Relaxed structures from a DFT study of Be on Ga's site at the Ga core of the 90° Shockley partial in GaAs (F-43m)

They can include metastable forms and reference structures, such as a clean host or a free molecule. Learned potentials proposed many of the starting structures, and made any amorphous part.

The defect in the dipole's cell (As288BeGa287, charge -1), relaxed in r2SCAN:
576
Lattice="19.6274 -19.6999 0.0151 21.968 19.6999 -0.0305 0 0 16.0337" pbc="T T T"
As 20.436 -16.827 0.01
Ga 22.731 -16.001 0.01
As 15.681 -13.527 0.01
As 22.627 -13.543 0.007
Ga 18.005 -12.706 0.011
As 10.982 -10.241 0.022
As 17.969 -10.247 0.008
Ga 20.29 -9.433 0.006
As 20.322 -6.974 0.006
As 27.2 -6.992 -0.001
Ga 22.638 -6.153 0.002
Ga 29.503 -6.203 0.018
Ga 15.692 -6.129 0
Ga 8.606 -6.048 0.018
As 22.759 -3.692 0
As 29.56 -3.744 0.012
As 8.656 -3.599 0.012
Ga 3.825 -2.871 0.014
Ga 18.167 -2.871 -0.001
Ga 25.078 -2.863 -0.007
As 18.525 -0.426 -0.001
Ga 1.114 0.413 0.023
As 35.447 2.83 0.004
As 21.138 2.869 -0.005
As 14.357 2.992 -0.01
Ga 16.635 3.745 -0.001
Ga 23.467 3.709 -0.007
Ga 37.76 3.716 -0.012
As 30.603 6.112 0.031
As 16.708 6.182 0.005
As 23.582 6.165 -0.003
Ga 19 6.989 -0.002
Ga 25.912 6.984 0.002
Ga 32.94 6.972 0
As 12.133 9.406 -0.013
As 19.022 9.437 0.002
As 25.953 9.444 -0.001
Ga 14.428 10.201 0.025
Ga 21.319 10.265 -0.006
Ga 28.28 10.28 0.01
As 21.282 12.721 -0.009
As 28.264 12.742 -0.006
Ga 16.687 13.464 -0.009
Ga 23.587 13.545 -0.012
As 23.481 16 -0.022
Ga 18.851 16.8 -0.02
As 3.452 -0.419 0.078
Ga 7.969 0.37 0.052
Ga 30.586 3.627 0.085
As 14.403 12.642 0.068
Ga 31.87 -3.015 0.215
Ga 13.869 0.609 0.263
As 32.428 -0.625 0.723
Ga 11.608 0.563 1.265
As 12.166 -3.522 1.741
As 34.722 -0.614 1.743
Ga 12.175 -5.988 1.934
As 28.788 -0.473 1.948
Ga 24.321 0.427 1.932
As 10.967 2.904 1.889
Ga 8.706 7.004 1.944
As 16.985 -16.814 2.011
Ga 19.292 -15.985 2.015
As 19.173 -13.533 2.012
As 26.049 -13.515 1.987
Ga 14.474 -12.734 2.016
Ga 21.48 -12.716 2.009
As 14.465 -10.253 2.007
As 21.441 -10.261 2.007
As 28.306 -10.263 1.988
Ga 30.614 -9.513 2.001
Ga 9.82 -9.367 2.029
Ga 16.801 -9.426 2.014
Ga 23.742 -9.436 2.006
As 30.604 -7.083 2.008
As 16.836 -6.959 2.017
As 23.768 -6.982 2.005
As 9.835 -6.882 2.008
Ga 19.171 -6.151 2.011
Ga 26.072 -6.176 2.001
As 5.053 -3.663 2.019
As 19.296 -3.691 2.013
As 26.164 -3.717 1.998
Ga 35.105 -3.034 2.008
Ga 21.633 -2.859 2
Ga 28.467 -2.932 2.013
Ga 7.398 -2.805 2.014
Ga 14.605 -2.827 1.965
As 21.967 -0.41 1.983
Ga 17.479 0.401 2.026
Ga 39.276 0.433 1.972
As 4.245 2.865 1.998
As 17.711 2.862 2.002
As 24.634 2.874 1.986
Ga 34.157 3.582 2.009
Ga 6.503 3.74 1.954
Ga 20.011 3.694 2.002
Ga 27.006 3.675 1.997
Ga 13.204 3.802 1.966
As 27.089 6.144 2
As 34.102 6.081 1.994
As 13.266 6.226 2
As 20.125 6.152 2.002
Ga 15.569 6.977 2.009
Ga 22.432 6.988 2.002
Ga 29.437 6.955 2.04
As 15.579 9.415 2.025
As 22.473 9.446 2.001
As 29.467 9.441 2.013
Ga 17.868 10.238 2.007
Ga 24.788 10.276 2
As 17.831 12.687 2.007
As 24.766 12.736 1.995
Ga 20.117 13.524 1.996
Ga 27.088 13.578 1.996
As 20.007 15.978 1.984
Ga 22.291 16.815 1.98
As 21.96 19.272 1.985
Ga 32.889 -6.304 2.115
As 15.194 -0.416 2.052
Ga 4.668 0.414 2.061
As 31.708 2.776 2.138
As 32.853 -3.872 2.239
As 7.046 -0.349 2.192
Ga 31.033 0.401 2.452
As 11.754 -0.367 3.619
Ga 11.214 -2.769 3.865
As 38.077 -0.428 3.914
Ga 27.643 0.408 3.903
Ga 35.695 0.418 3.881
Ga 9.862 3.786 3.914
As 9.846 6.223 3.94
As 20.444 -16.825 4.017
Ga 22.74 -16 4.019
As 15.678 -13.539 4.014
As 22.622 -13.548 4.014
Ga 18.003 -12.715 4.014
Ga 24.914 -12.728 4.005
As 10.983 -10.253 4.024
As 17.972 -10.257 4.012
As 24.866 -10.28 4.007
Ga 27.161 -9.482 3.998
Ga 13.304 -9.368 4.001
Ga 20.291 -9.44 4.011
As 20.326 -6.983 4.009
As 27.157 -7.047 4.005
As 13.317 -6.882 3.97
Ga 29.465 -6.336 4.011
Ga 22.638 -6.155 4.006
Ga 15.673 -6.1 4.019
Ga 8.683 -5.992 4.019
As 29.458 -3.919 4.001
As 36.237 -3.767 4.031
As 22.755 -3.698 4.001
As 15.758 -3.636 4.012
As 8.709 -3.49 4.022
Ga 3.804 -2.879 4.009
Ga 18.14 -2.851 4.01
Ga 25.069 -2.876 3.998
As 3.452 -0.424 4.013
As 25.344 -0.421 3.972
Ga 1.136 0.418 3.993
Ga 14.046 0.388 4.037
Ga 20.862 0.418 4.02
As 28.147 2.832 4.024
As 14.283 2.864 3.955
As 21.151 2.87 4.002
As 35.418 2.861 3.996
As 7.576 2.989 3.988
Ga 16.575 3.678 3.999
Ga 23.481 3.704 3.995
Ga 37.757 3.704 3.978
As 16.679 6.135 4.011
As 23.595 6.165 4
Ga 12.135 7.009 4.001
Ga 18.977 6.959 4.005
Ga 25.925 6.992 4.001
Ga 32.943 6.956 4.008
As 12.127 9.438 4.009
As 19.01 9.413 4.007
As 25.971 9.461 4
Ga 14.436 10.19 4.037
Ga 21.307 10.251 4.004
Ga 28.303 10.31 4.008
As 21.273 12.707 4
As 28.312 12.79 3.997
Ga 16.687 13.481 4.019
Ga 23.577 13.534 3.995
As 23.467 15.989 3.984
Ga 18.853 16.819 3.98
As 18.514 -0.407 4.07
Ga 30.569 3.619 4.132
As 30.597 6.104 4.072
As 14.421 12.621 4.078
Ga 31.668 -3.043 4.242
Ga 8.071 0.595 4.28
As 31.153 -0.638 4.77
Ga 10.312 0.585 5.319
As 28.849 -0.621 5.762
As 34.777 -0.478 5.928
Ga 39.255 0.421 5.929
As 10.939 2.913 5.902
As 16.962 -16.823 6.016
Ga 19.278 -15.997 6.02
As 19.163 -13.541 6.022
As 26.046 -13.51 6.025
Ga 14.51 -12.692 6.018
Ga 21.473 -12.726 6.02
As 21.432 -10.269 6.018
As 28.308 -10.265 6.001
As 14.484 -10.226 6.002
Ga 30.609 -9.488 6.029
Ga 9.821 -9.384 6.029
Ga 16.817 -9.418 6.014
Ga 23.734 -9.447 6.01
As 30.602 -7.056 6.038
As 16.852 -6.96 6.007
As 23.754 -6.995 6.013
As 9.831 -6.897 6.026
Ga 19.184 -6.15 6.012
Ga 26.058 -6.205 6.011
Ga 12.18 -6.046 6.004
As 26.124 -3.757 6.011
As 5.006 -3.699 6.014
As 19.307 -3.695 6.003
As 12.225 -3.562 5.991
Ga 28.422 -3.026 5.986
Ga 21.642 -2.865 6.007
Ga 35.079 -2.943 6.018
Ga 7.319 -2.818 6.003
Ga 14.635 -2.786 6.05
As 21.982 -0.418 6.015
Ga 24.3 0.438 5.997
As 4.237 2.872 6.013
As 17.692 2.861 6.01
As 24.618 2.884 6.008
Ga 6.504 3.748 6.018
Ga 13.228 3.704 5.968
Ga 20.007 3.685 6.003
Ga 26.973 3.702 6.001
Ga 34.236 3.696 6.038
As 20.121 6.145 6.008
As 13.255 6.156 5.99
As 27.077 6.163 6.013
As 34.156 6.158 6.011
Ga 8.711 6.993 5.962
Ga 15.551 6.954 6.016
Ga 22.431 6.976 6.004
Ga 29.421 6.98 6.049
As 15.573 9.398 6.038
As 22.468 9.435 6.006
As 29.459 9.455 6.022
Ga 17.866 10.219 6.011
Ga 24.784 10.26 6.004
As 17.839 12.667 6.01
As 24.754 12.718 5.999
Ga 20.118 13.529 6.002
Ga 27.073 13.548 5.995
As 20.01 15.988 5.988
Ga 22.296 16.825 5.987
As 21.98 19.286 5.964
Ga 32.897 -6.292 6.092
As 6.755 -0.408 6.094
Ga 4.477 0.407 6.054
Ga 17.315 0.414 6.069
As 32.866 -3.857 6.172
As 14.924 -0.334 6.192
As 31.909 2.828 6.152
Ga 32.55 0.445 6.459
As 10.203 -0.391 7.635
Ga 10.82 -2.779 7.912
As 25.502 -0.421 7.938
Ga 27.894 0.42 7.898
Ga 35.931 0.394 7.884
Ga 9.876 3.76 7.923
As 20.435 -16.827 8.027
Ga 22.729 -16.001 8.028
As 15.681 -13.525 8.027
As 22.626 -13.543 8.024
Ga 18.005 -12.707 8.028
Ga 24.91 -12.685 8.017
As 10.982 -10.246 8.039
As 17.969 -10.247 8.025
As 24.879 -10.24 8.016
Ga 13.317 -9.407 8.015
Ga 20.29 -9.433 8.022
Ga 27.183 -9.443 8.006
As 20.322 -6.974 8.022
As 27.2 -6.993 8.016
As 13.354 -6.938 7.99
Ga 22.638 -6.153 8.019
Ga 29.503 -6.203 8.035
Ga 8.603 -6.113 8.034
Ga 15.703 -6.136 8.016
As 36.229 -3.794 8.005
As 8.506 -3.659 8.033
As 15.826 -3.681 8.01
As 22.757 -3.692 8.017
As 29.56 -3.744 8.029
Ga 3.818 -2.868 8.031
Ga 18.183 -2.87 8.016
Ga 25.077 -2.864 8.009
As 18.529 -0.425 8.016
As 38.227 -0.435 7.966
Ga 1.112 0.413 8.039
Ga 20.847 0.42 8
As 35.447 2.83 8.021
As 7.631 2.871 7.999
As 21.139 2.87 8.012
As 28.184 2.859 7.983
As 14.357 2.994 8.007
Ga 16.637 3.746 8.015
Ga 23.468 3.708 8.01
Ga 37.76 3.716 8.005
As 30.602 6.11 8.048
As 9.841 6.197 7.962
As 16.709 6.183 8.022
As 23.581 6.163 8.014
Ga 12.138 6.973 7.992
Ga 19.001 6.989 8.014
Ga 25.91 6.98 8.019
Ga 32.941 6.967 8.017
As 12.132 9.406 8.003
As 19.022 9.437 8.019
As 25.948 9.44 8.015
Ga 14.427 10.201 8.042
Ga 21.319 10.265 8.011
Ga 28.275 10.266 8.027
As 21.282 12.72 8.007
As 28.25 12.728 8.011
Ga 16.687 13.464 8.008
Ga 23.587 13.544 8.005
As 23.478 16 7.995
Ga 18.853 16.8 7.997
As 3.453 -0.417 8.096
Ga 7.912 0.387 8.076
Ga 30.586 3.625 8.102
As 14.403 12.642 8.085
Ga 31.87 -3.015 8.232
Ga 13.883 0.61 8.286
As 32.428 -0.625 8.74
Ga 11.642 0.596 9.33
As 34.722 -0.614 9.759
As 12.238 -3.563 9.882
Ga 24.321 0.427 9.949
As 10.971 2.923 9.911
As 16.985 -16.814 10.029
Ga 19.292 -15.985 10.033
As 19.173 -13.533 10.029
As 26.048 -13.513 10.006
Ga 14.474 -12.734 10.035
Ga 21.48 -12.717 10.027
As 14.465 -10.252 10.03
As 21.44 -10.261 10.024
As 28.306 -10.265 10.006
Ga 30.614 -9.513 10.018
Ga 9.821 -9.379 10.048
Ga 16.801 -9.427 10.032
Ga 23.742 -9.436 10.024
As 30.604 -7.084 10.024
As 16.838 -6.961 10.038
As 23.768 -6.982 10.022
As 9.832 -6.892 10.036
Ga 19.173 -6.151 10.029
Ga 26.072 -6.176 10.017
Ga 12.183 -6.042 9.964
As 5.032 -3.669 10.044
As 19.296 -3.69 10.037
As 26.163 -3.717 10.014
Ga 35.105 -3.034 10.024
Ga 21.633 -2.859 10.019
Ga 28.466 -2.932 10.029
Ga 14.678 -2.814 9.999
As 28.788 -0.473 9.965
As 21.967 -0.41 10.001
Ga 17.493 0.407 10.048
Ga 39.276 0.432 9.989
As 4.243 2.866 10.017
As 17.713 2.866 10.021
As 24.634 2.874 10.004
Ga 34.158 3.581 10.026
Ga 6.5 3.743 9.981
Ga 20.014 3.696 10.02
Ga 27.006 3.674 10.014
Ga 13.212 3.812 9.987
As 27.088 6.142 10.017
As 34.102 6.081 10.013
As 13.269 6.233 10.018
As 20.126 6.153 10.019
Ga 8.707 7 9.965
Ga 15.572 6.98 10.027
Ga 22.433 6.988 10.019
As 15.58 9.417 10.042
As 22.472 9.446 10.018
As 29.465 9.437 10.032
Ga 17.869 10.239 10.025
Ga 24.787 10.274 10.019
As 17.832 12.688 10.024
As 24.764 12.734 10.013
Ga 20.117 13.524 10.013
Ga 27.086 13.571 10.021
As 20.009 15.978 10.002
Ga 22.292 16.816 10
As 21.961 19.273 10.004
Ga 32.889 -6.304 10.131
Ga 7.358 -2.797 10.089
As 15.206 -0.402 10.078
Ga 4.659 0.416 10.085
Ga 29.437 6.951 10.058
As 7.042 -0.342 10.226
As 31.708 2.776 10.155
As 32.854 -3.872 10.255
Ga 31.032 0.401 10.469
As 11.746 -0.366 11.659
As 38.077 -0.428 11.931
Ga 27.643 0.408 11.92
Ga 35.695 0.419 11.898
Ga 9.864 3.781 11.947
As 20.445 -16.825 12.036
Ga 22.74 -16 12.04
As 15.678 -13.538 12.033
As 22.622 -13.548 12.031
Ga 18.003 -12.715 12.032
Ga 24.915 -12.729 12.026
As 10.982 -10.253 12.047
As 17.972 -10.257 12.03
As 24.866 -10.28 12.025
Ga 27.161 -9.483 12.015
Ga 13.303 -9.367 12.027
Ga 20.291 -9.44 12.028
As 20.326 -6.983 12.027
As 27.157 -7.047 12.022
As 13.316 -6.88 12.014
Ga 29.466 -6.336 12.028
Ga 22.638 -6.154 12.024
Ga 15.673 -6.1 12.038
As 29.458 -3.919 12.017
As 36.237 -3.767 12.048
As 22.755 -3.698 12.02
Ga 3.804 -2.88 12.045
Ga 18.14 -2.851 12.039
Ga 25.069 -2.876 12.015
Ga 11.218 -2.764 11.977
As 3.451 -0.425 12.039
As 25.344 -0.421 11.99
Ga 1.136 0.418 12.014
Ga 20.864 0.418 12.039
As 28.147 2.832 12.042
As 14.283 2.864 11.974
As 21.151 2.87 12.02
As 35.418 2.861 12.013
As 7.58 2.982 12.008
Ga 16.575 3.678 12.019
Ga 23.481 3.704 12.012
Ga 37.757 3.704 11.995
As 16.679 6.135 12.028
As 9.848 6.219 11.961
As 23.595 6.165 12.017
Ga 12.135 7.009 12.02
Ga 18.977 6.959 12.023
Ga 25.925 6.992 12.019
Ga 32.942 6.957 12.026
As 12.127 9.439 12.026
As 19.01 9.413 12.024
As 25.971 9.461 12.018
Ga 21.308 10.251 12.022
Ga 28.303 10.31 12.029
As 21.273 12.707 12.017
As 28.312 12.79 12.019
Ga 16.687 13.481 12.036
Ga 23.577 13.534 12.015
As 23.467 15.988 12.007
Ga 18.853 16.819 11.998
Ga 8.683 -5.991 12.053
As 15.758 -3.637 12.061
As 8.71 -3.49 12.055
As 18.517 -0.408 12.092
Ga 14.043 0.387 12.067
Ga 30.569 3.619 12.15
As 30.597 6.104 12.091
Ga 14.436 10.191 12.055
As 14.421 12.621 12.095
Ga 31.668 -3.043 12.259
Ga 8.092 0.591 12.322
As 31.153 -0.638 12.787
Ga 10.319 0.554 13.408
As 28.85 -0.621 13.779
As 34.777 -0.478 13.945
Ga 39.254 0.421 13.946
As 10.941 2.902 13.928
As 16.962 -16.823 14.033
Ga 19.278 -15.997 14.038
As 19.163 -13.541 14.039
As 26.048 -13.513 14.042
Ga 14.51 -12.691 14.036
Ga 21.473 -12.725 14.037
As 21.432 -10.269 14.035
As 28.309 -10.265 14.018
As 14.484 -10.225 14.025
Ga 30.609 -9.488 14.047
Ga 9.82 -9.37 14.049
Ga 16.816 -9.416 14.032
Ga 23.734 -9.446 14.027
As 16.85 -6.959 14.028
As 23.754 -6.995 14.03
Ga 19.182 -6.151 14.03
Ga 26.058 -6.205 14.027
Ga 12.17 -5.985 14.034
As 26.125 -3.757 14.027
As 5.027 -3.694 14.038
As 19.307 -3.695 14.027
Ga 28.423 -3.026 14.002
Ga 21.642 -2.865 14.026
Ga 35.078 -2.943 14.035
As 21.983 -0.418 14.034
Ga 24.3 0.439 14.014
As 4.241 2.871 14.031
As 17.69 2.859 14.028
As 24.618 2.884 14.025
Ga 6.511 3.743 14.039
Ga 13.226 3.703 13.989
Ga 20.005 3.684 14.021
Ga 26.973 3.704 14.019
As 20.12 6.145 14.026
As 13.255 6.156 14.008
As 27.078 6.164 14.031
As 34.156 6.159 14.029
Ga 8.711 6.994 13.98
Ga 15.551 6.953 14.034
Ga 22.431 6.977 14.021
As 22.469 9.435 14.023
As 29.461 9.459 14.041
Ga 17.866 10.219 14.028
Ga 24.785 10.261 14.023
As 17.839 12.667 14.027
As 24.756 12.719 14.017
Ga 20.117 13.529 14.019
Ga 27.074 13.554 14.019
As 20.009 15.988 14.006
Ga 22.294 16.825 14.008
As 21.978 19.285 13.983
As 30.602 -7.056 14.055
As 9.834 -6.886 14.055
Ga 32.897 -6.292 14.109
As 12.148 -3.509 14.134
Ga 7.355 -2.824 14.076
Ga 14.567 -2.797 14.083
As 6.761 -0.413 14.122
Ga 4.487 0.406 14.076
Ga 17.307 0.41 14.087
Ga 34.236 3.697 14.055
Ga 29.421 6.984 14.066
As 15.573 9.398 14.055
As 32.866 -3.857 14.189
As 14.921 -0.344 14.214
As 31.909 2.828 14.169
Ga 32.55 0.446 14.475
As 10.206 -0.539 15.654
Be 10.806 -2.774 15.915
Ga 27.895 0.421 15.915
Ga 35.931 0.394 15.9
Ga 9.877 3.762 15.942
Ga 24.911 -12.686 16.033
As 24.879 -10.24 16.033
Ga 13.313 -9.393 16.031
Ga 27.183 -9.442 16.022
As 13.345 -6.926 16.007
As 36.228 -3.794 16.022
As 15.809 -3.676 16.028
As 25.503 -0.421 15.955
As 38.226 -0.435 15.983
Ga 20.844 0.419 16.017
As 7.64 2.859 16.014
As 28.184 2.86 16
As 9.842 6.199 15.979
Ga 12.138 6.973 16.009
